Relaxed structures: P-6m2 WN(0001) on P63/mcm Ti5Si3(0001)

7 cells of WN(0001) on 1 of Ti5Si3(0001), with [5-4-10] along [11-20]; the film is strained by −1.1% and −1.1% in the plane and +1.0% along its normal. The learned potential PET-MAD placed the film on the substrate, for up to three pairs of terminations. DFT then relaxed up to 6 Å on each side of the interface, with the rest of the substrate held and the rest of the film rigid, and the same atoms of each slab alone.

The strained slab of P-6m2 WN(0001) alone (28 N and 28 W atoms), relaxed in r2SCAN+rVV10:
56
Lattice="7.44 0 0 -3.72 6.4432 0 0 0 23.04" pbc="T T F"
W 4.238 0.622 6.58
W -0.545 1.542 6.58
W 2.112 2.462 6.58
W 4.769 3.383 6.58
W -0.014 4.303 6.58
W 2.643 5.224 6.58
W -2.139 6.144 6.58
N 5.831 0.315 8.021
N 1.047 1.235 8.021
N 3.705 2.156 8.021
N -1.078 3.076 8.021
N 1.579 3.997 8.021
N 4.236 4.917 8.021
N -0.547 5.838 8.021
W 4.241 0.618 9.447
W -0.541 1.538 9.447
W 2.115 2.459 9.447
W 4.773 3.379 9.447
W -0.01 4.3 9.447
W 2.647 5.22 9.447
W -2.136 6.141 9.447
N 5.836 0.315 10.905
N 1.053 1.236 10.905
N 3.711 2.156 10.905
N -1.072 3.076 10.905
N 1.585 3.997 10.905
N 4.242 4.917 10.905
N -0.541 5.838 10.905
W 4.246 0.618 12.353
W -0.537 1.538 12.353
W 2.121 2.459 12.353
W 4.778 3.379 12.353
W -0.005 4.3 12.353
W 2.652 5.22 12.353
W -2.131 6.141 12.353
N 5.841 0.311 13.738
N 1.058 1.232 13.738
N 3.715 2.152 13.738
N -1.068 3.073 13.738
N 1.59 3.993 13.738
N 4.247 4.914 13.738
N -0.536 5.834 13.738
W 4.248 0.618 15.269
W -0.535 1.539 15.269
W 2.122 2.459 15.269
W 4.779 3.38 15.269
W -0.003 4.3 15.269
W 2.654 5.221 15.269
W -2.129 6.141 15.269
N 5.842 0.315 16.412
N 1.059 1.235 16.412
N 3.716 2.155 16.412
N -1.067 3.076 16.412
N 1.59 3.996 16.412
N 4.247 4.917 16.412
N -0.535 5.837 16.412

The interface (28 N, 15 Si, 25 Ti and 28 W atoms), relaxed in r2SCAN+rVV10:
96
Lattice="7.44 0 0 -3.72 6.4432 0 0 0 38.4" pbc="T T F"
Ti 3.716 2.153 7.351
Si 2.938 0.02 8.504
Si 5.954 2.535 8.504
Si 2.268 3.892 8.509
Ti 5.614 0.019 8.736
Ti 0.928 1.572 8.736
Ti 4.617 4.86 8.737
Ti -0.003 4.296 9.681
Ti 3.721 2.148 9.834
Ti 1.859 0.005 11.098
Ti 6.507 1.605 11.098
Si 1.445 2.544 11.123
Si -2.24 3.919 11.123
Ti 2.797 4.831 11.099
Si 0.795 6.422 11.123
Ti 3.719 2.148 12.372
Ti -0.001 4.295 12.375
Si 2.918 0 13.648
Ti 5.58 0 13.648
Ti 0.93 1.611 13.648
Si -1.459 2.527 13.648
Si 2.261 3.916 13.648
Ti -2.79 4.832 13.648
Ti 3.719 2.148 14.931
Ti 0 4.295 14.923
Ti -0.929 1.61 16.215
Si 1.439 2.533 16.186
Si -2.246 3.93 16.186
Ti 2.789 4.835 16.216
Ti -1.862 6.442 16.217
Si 0.805 6.423 16.185
Ti 3.719 2.148 17.4
Ti 0 4.296 17.522
Ti 5.59 0.016 18.709
Ti 0.937 1.592 18.711
Ti 4.63 4.834 18.711
Si -1.396 2.583 18.833
Si 2.182 3.943 18.832
Si -0.787 6.361 18.832
Ti 3.719 2.147 19.595
W 0 4.296 20.146
W -0.605 1.553 21.165
W 2.682 5.142 21.16
W -2.071 6.194 21.163
W 4.259 0.396 21.283
W 1.934 2.563 21.284
W 4.97 3.49 21.283
N 5.862 0.278 22.704
N 1.029 1.232 22.703
N 4.273 4.941 22.701
N 3.72 2.149 22.821
N -1.069 3.047 22.833
N 1.621 3.996 22.833
N -0.546 5.849 22.831
W 4.257 0.62 24.148
W -0.542 1.521 24.128
W 2.13 2.449 24.149
W 4.777 3.379 24.147
W 0.002 4.298 24.109
W 2.678 5.214 24.127
W -2.131 6.156 24.127
N 5.851 0.304 25.579
N 1.055 1.229 25.581
N 3.721 2.15 25.585
N -1.067 3.068 25.584
N 1.6 3.99 25.585
N 4.255 4.918 25.579
N -0.534 5.837 25.583
W 4.251 0.615 27.028
W -0.531 1.536 27.028
W 2.126 2.456 27.028
W 4.783 3.377 27.028
W 0 4.297 27.028
W 2.657 5.217 27.028
W -2.126 6.138 27.028
N 5.846 0.309 28.413
N 1.063 1.229 28.413
N 3.72 2.15 28.413
N -1.062 3.07 28.413
N 1.595 3.99 28.413
N 4.252 4.911 28.413
N -0.531 5.831 28.413
W 4.253 0.616 29.944
W -0.53 1.536 29.944
W 2.127 2.456 29.944
W 4.784 3.377 29.944
W 0.002 4.297 29.944
W 2.659 5.218 29.944
W -2.124 6.138 29.944
N 5.847 0.312 31.088
N 1.064 1.232 31.088
N 3.721 2.153 31.088
N -1.062 3.073 31.088
N 1.595 3.994 31.088
N 4.252 4.914 31.088
N -0.53 5.835 31.088

The interface (28 N, 15 Si, 25 Ti and 28 W atoms), relaxed in r2SCAN+rVV10:
96
Lattice="7.44 0 0 -3.72 6.4432 0 0 0 35.84" pbc="T T F"
Si 2.897 0.001 6.699
Si -1.446 2.507 6.701
Si 2.274 3.939 6.702
Ti 5.627 0.003 6.8
Ti 0.911 1.574 6.796
Ti -2.811 4.874 6.8
Ti 3.72 2.148 7.765
Ti -0.001 4.296 7.765
Si 4.505 0 9.184
Ti -0.922 1.597 9.221
Si 1.468 2.542 9.182
Si -2.252 3.9 9.184
Ti 2.799 4.844 9.222
Ti -1.875 6.442 9.218
Ti 3.72 2.148 10.454
Ti 0 4.295 10.453
Si 2.918 0 11.734
Ti 5.58 0 11.734
Ti 0.93 1.611 11.734
Si -1.459 2.527 11.734
Si 2.261 3.916 11.734
Ti -2.79 4.832 11.734
Ti 3.72 2.147 13.03
Ti -0.001 4.296 13.026
Ti 1.858 0.002 14.228
Ti 6.508 1.61 14.229
Ti 2.791 4.833 14.228
Si 1.458 2.538 14.298
Si -2.254 3.913 14.298
Si 0.794 6.439 14.301
Ti 3.719 2.149 15.532
Ti -0.003 4.295 15.549
Si -1.452 2.527 16.661
Si 2.255 3.924 16.657
Si -0.809 6.438 16.658
Ti 5.686 0.022 17.473
Ti 0.892 1.503 17.485
Ti 4.574 4.917 17.477
Ti 3.718 2.15 18.033
Ti -0.004 4.298 18.132
N 7.435 0.005 19.001
N 0.537 2.735 19.246
N -1.63 4.613 19.244
N 1.08 5.552 19.243
N 2.656 0.97 19.323
N 5.269 1.829 19.326
N 3.221 3.66 19.322
W 5.858 0.293 20.507
W 1.035 1.226 20.51
W 4.254 4.937 20.507
W -1.081 3.051 20.558
W 1.617 3.993 20.558
W -0.548 5.857 20.555
W 3.715 2.152 20.677
N 7.436 0.005 21.929
N 2.624 0.92 22.029
N 5.329 1.823 22.029
N 0.527 2.757 21.982
N 3.196 3.716 22.028
N -1.607 4.615 21.98
N 1.067 5.532 21.982
W 5.856 0.293 23.449
W 1.034 1.222 23.452
W 3.712 2.151 23.508
W -1.063 3.071 23.459
W 1.585 3.997 23.46
W 4.25 4.935 23.451
W -0.543 5.825 23.457
N 7.433 0.003 24.917
N 2.65 0.923 24.917
N 5.307 1.844 24.917
N 0.524 2.764 24.917
N 3.181 3.685 24.917
N -1.602 4.605 24.917
N 1.055 5.526 24.917
W 5.844 0.311 26.375
W 1.061 1.231 26.375
W 3.718 2.152 26.375
W -1.065 3.072 26.375
W 1.592 3.993 26.375
W 4.249 4.913 26.375
W -0.534 5.834 26.375
N 7.436 0.004 27.768
N 2.654 0.925 27.768
N 5.311 1.845 27.768
N 0.528 2.765 27.768
N 3.185 3.686 27.768
N -1.598 4.606 27.768
N 1.059 5.527 27.768
W 5.841 0.313 29.202
W 1.059 1.233 29.202
W 3.716 2.154 29.202
W -1.067 3.074 29.202
W 1.59 3.994 29.202
W 4.247 4.915 29.202
W -0.536 5.835 29.202

The strained slab of P-6m2 WN(0001) alone (28 N and 28 W atoms), relaxed in r2SCAN+rVV10:
56
Lattice="7.44 0 0 -3.72 6.4432 0 0 0 23.04" pbc="T T F"
N 7.429 0.005 6.619
N 2.647 0.926 6.619
N 5.304 1.846 6.619
N 0.521 2.766 6.619
N 3.178 3.687 6.619
N -1.605 4.607 6.619
N 1.052 5.528 6.619
W 5.836 0.312 7.76
W 1.054 1.233 7.76
W 3.711 2.153 7.76
W -1.072 3.074 7.76
W 1.585 3.994 7.76
W 4.242 4.915 7.76
W -0.541 5.835 7.76
N 7.433 0.006 9.284
N 2.65 0.926 9.284
N 5.307 1.846 9.284
N 0.524 2.767 9.284
N 3.182 3.687 9.284
N -1.601 4.608 9.284
N 1.056 5.528 9.284
W 5.838 0.311 10.68
W 1.055 1.231 10.68
W 3.712 2.152 10.68
W -1.07 3.072 10.68
W 1.587 3.993 10.68
W 4.244 4.913 10.68
W -0.539 5.834 10.68
N 7.427 0.008 12.127
N 2.645 0.929 12.127
N 5.302 1.849 12.127
N 0.519 2.77 12.127
N 3.176 3.69 12.127
N -1.607 4.611 12.127
N 1.05 5.531 12.127
W 5.838 0.316 13.585
W 1.056 1.237 13.585
W 3.713 2.157 13.585
W -1.07 3.078 13.585
W 1.587 3.998 13.585
W 4.244 4.919 13.585
W -0.539 5.839 13.585
N 7.431 0.009 14.979
N 2.648 0.93 14.979
N 5.305 1.85 14.979
N 0.523 2.771 14.979
N 3.18 3.691 14.979
N -1.603 4.612 14.979
N 1.054 5.532 14.979
W 5.836 0.318 16.412
W 1.053 1.238 16.412
W 3.711 2.159 16.412
W -1.072 3.079 16.412
W 1.585 4 16.412
W 4.242 4.92 16.412
W -0.541 5.841 16.412
